Relaxed surfaces of AgInSi2O6 (C2/c)

Miller indices refer to the conventional cell with roughly a = 10.0 Å, b = 9.2 Å, c = 5.4 Å, beta = 106.8°. A slab's termination, or an adsorbate's site, needn't be the most stable one. Unless it was free, the lattice is the bulk crystal's, which may come from another functional.

A (11-1) slab (6 Ag, 6 In, 36 O and 12 Si atoms), relaxed in r2SCAN with the first 20 atoms held:
60
Lattice="6.818 0 0 -0.6486 7.7087 0 0 0 27.6198" pbc="T T F"
O 5.917 6.341 11.746
Ag 1.543 5.522 11.77
Si 4.848 5.171 12.147
O 2.04 3.04 12.332
O 5.467 3.874 12.845
O 1.827 7.653 12.912
O 3.721 5.862 13.135
In 0.397 0.115 13.166
O 5.072 0.695 13.357
Si 3.21 7.349 13.654
Si 1.811 3.012 13.965
O 0.598 1.957 14.263
In 5.272 2.537 14.454
O 1.3 4.499 14.485
O 3.194 2.707 14.708
O -0.446 6.487 14.775
O 2.981 7.321 15.288
Si 0.173 5.189 15.473
Ag 3.478 4.839 15.849
O 5.922 4.019 15.874
Ag 2.65 2.412 7.437
O 0.666 3.84 7.438
O 2.839 0.047 7.839
In 1.3 5.687 8.146
O 3.189 4.838 8.223
O 0.148 1.368 8.467
Si -0.051 2.941 8.591
O 5.758 5.799 8.705
O 5.171 3.266 8.754
Si 4.543 4.757 9.066
Si 3.026 0.241 9.446
In 5.877 7.546 9.838
O 1.225 6.854 9.94
O 0.676 3.501 10.027
O 4.472 0.014 10.079
O 2.597 1.731 10.07
O 4.175 4.759 10.692
Si 1.405 2.386 10.97
Ag 4.719 2.177 11.268
O 0.305 1.276 11.369
O 5.365 1.376 16.251
Ag 0.951 0.475 16.351
Si 4.265 0.266 16.65
O 0.846 5.602 16.928
O 1.198 2.638 17.541
O 3.073 0.921 17.55
O 4.345 6.859 17.593
O 3.797 3.506 17.68
In 5.962 2.815 17.781
Si 2.644 2.411 18.173
Si 0.478 5.603 18.554
O 6.081 4.562 18.915
O -0.15 7.095 18.866
Si 5.073 7.42 19.029
O 5.522 1.284 19.153
O 1.832 5.523 19.397
In 3.721 4.674 19.474
O 2.831 2.605 19.781
Ag 3.019 0.24 20.183
O 4.355 6.52 20.182

A (22-1) slab (8 Ag, 8 In, 48 O and 16 Si atoms), relaxed in r2SCAN with the first 38 atoms held:
80
Lattice="6.818 0 0 -1.7969 11.314 0 0 0 27.7764" pbc="T T F"
O 4.129 3.956 11.284
O -0.901 5.891 11.532
O 2.448 1.049 11.683
Si 1.163 10.793 11.805
Ag 1.543 5.15 11.883
O 1.827 7.561 12.072
In -0.251 7.819 12.236
O 4.423 8.427 12.179
Si 1.321 2.078 12.31
Si 4.848 4.981 12.369
In 4.624 10.554 12.443
O -0.051 9.947 12.5
O 2.545 10.812 12.607
Ag 4.627 1.909 12.796
Si 3.21 7.58 12.874
O 3.721 6.01 12.996
O 0.252 1.168 13.147
O 2.04 3.103 13.395
O 5.467 4.073 13.53
O -0.446 7.241 14.247
O 2.981 8.211 14.382
O 4.769 10.146 14.629
O 1.3 5.304 14.781
Si 1.811 3.734 14.902
Ag 0.394 9.405 14.981
O 2.476 0.502 15.17
In 0.397 0.76 15.333
O 5.072 1.367 15.276
Si 0.173 6.333 15.407
In 5.272 3.495 15.54
Si 3.7 9.236 15.466
O 0.598 2.888 15.598
O 3.194 3.753 15.704
Ag 3.478 6.164 15.893
Si 3.859 0.521 15.972
O 2.573 10.265 16.093
O 5.922 5.423 16.245
O 0.892 7.358 16.492
O 1.913 5.607 7.358
O -0.161 10.116 8.183
Ag 2.544 0.839 8.481
O 0.461 2.048 8.526
In 1.161 3.995 8.466
O 1.699 8.178 8.483
Si 2.207 6.614 8.611
O 3.03 3.183 8.951
O 5.57 4.32 8.99
Ag 4.442 9.585 8.98
O 3.742 6.759 9.11
Si 0.633 9.196 9.202
In 5.721 6.324 9.466
Si 4.406 3.415 9.719
O 1.128 5.833 9.672
Si -0.181 1.597 9.94
O 5.045 1.933 9.963
O -0.424 8.22 10.047
O 1.418 10.138 10.318
O 6.768 0.083 10.471
O 0.539 2.704 11.038
O 4.482 8.61 16.738
O -1.747 11.231 17.305
O 3.603 1.176 17.458
O 5.446 3.094 17.729
O -0.024 9.381 17.813
Si 5.202 9.717 17.836
O 3.893 5.481 18.104
Si 0.615 7.899 18.058
In -0.7 4.99 18.311
Si 4.388 2.118 18.574
O 1.279 4.555 18.666
Ag 0.579 1.729 18.796
O -0.549 6.994 18.787
O 1.991 8.131 18.825
Si 2.814 4.701 19.165
O 3.322 3.137 19.293
In 3.86 7.319 19.31
O 4.56 9.266 19.25
Ag 2.477 10.475 19.295
O 5.182 1.198 19.593
O 3.108 5.707 20.418

A (100) slab (6 Ag, 6 In, 36 O and 12 Si atoms), relaxed in r2SCAN with the first 24 atoms held:
60
Lattice="5.3867 0 0 0 9.2821 0 0 0 28.7355" pbc="T T F"
Ag 0.107 1.844 11.978
In 2.8 3.636 11.978
In 0.107 5.646 11.978
Ag 2.8 7.438 11.978
O 1.01 3.966 13.129
O 3.704 5.317 13.129
O 1.946 0.122 13.438
O 3.541 2.252 13.375
O 0.848 7.03 13.375
O 4.639 9.16 13.438
Si 3.359 0.782 13.975
Si 0.666 8.501 13.975
Si 1.001 3.859 14.76
Si 3.694 5.423 14.76
O 2.414 4.519 15.298
O 5.108 4.763 15.298
O 0.819 2.389 15.36
O 3.512 6.893 15.36
O 3.35 0.675 15.606
O 0.656 8.607 15.606
In 1.56 1.005 16.757
Ag 4.253 2.797 16.757
Ag 1.56 6.485 16.757
In 4.253 8.277 16.757
Ag 4.467 6.213 7.507
O 2.385 0.958 8.136
O 2.04 6.494 8.22
O 4.938 8.199 8.309
In 1.648 8.45 8.515
O 0.592 4.337 8.578
O 3.329 4.364 8.622
O 4.538 2.112 9.086
Si 1.949 5.135 9.092
Si 4.671 3.697 9.308
Si 3.118 1.386 9.508
Si 4.81 8.237 9.962
O 3.591 0.002 10.297
O 2.234 2.287 10.505
O 4.444 6.778 10.545
O 0.868 8.717 10.483
O 1.86 5.243 10.711
O 4.655 3.966 10.902
O 5.092 0.675 17.833
O 2.5 8.68 18.024
O 2.126 2.354 18.231
O 5.303 7.145 18.191
O 3.492 5.206 18.253
O 0.77 4.639 18.439
Si 4.937 5.686 18.773
Si 1.242 3.255 19.228
Si 5.076 0.944 19.427
O 5.209 2.529 19.649
Si 2.412 8.788 19.644
O 1.031 0.277 20.113
O 3.768 0.304 20.157
In 2.713 5.474 20.22
O 4.809 5.725 20.426
O 2.32 7.429 20.516
O 1.975 3.683 20.6
Ag 5.28 7.711 21.229
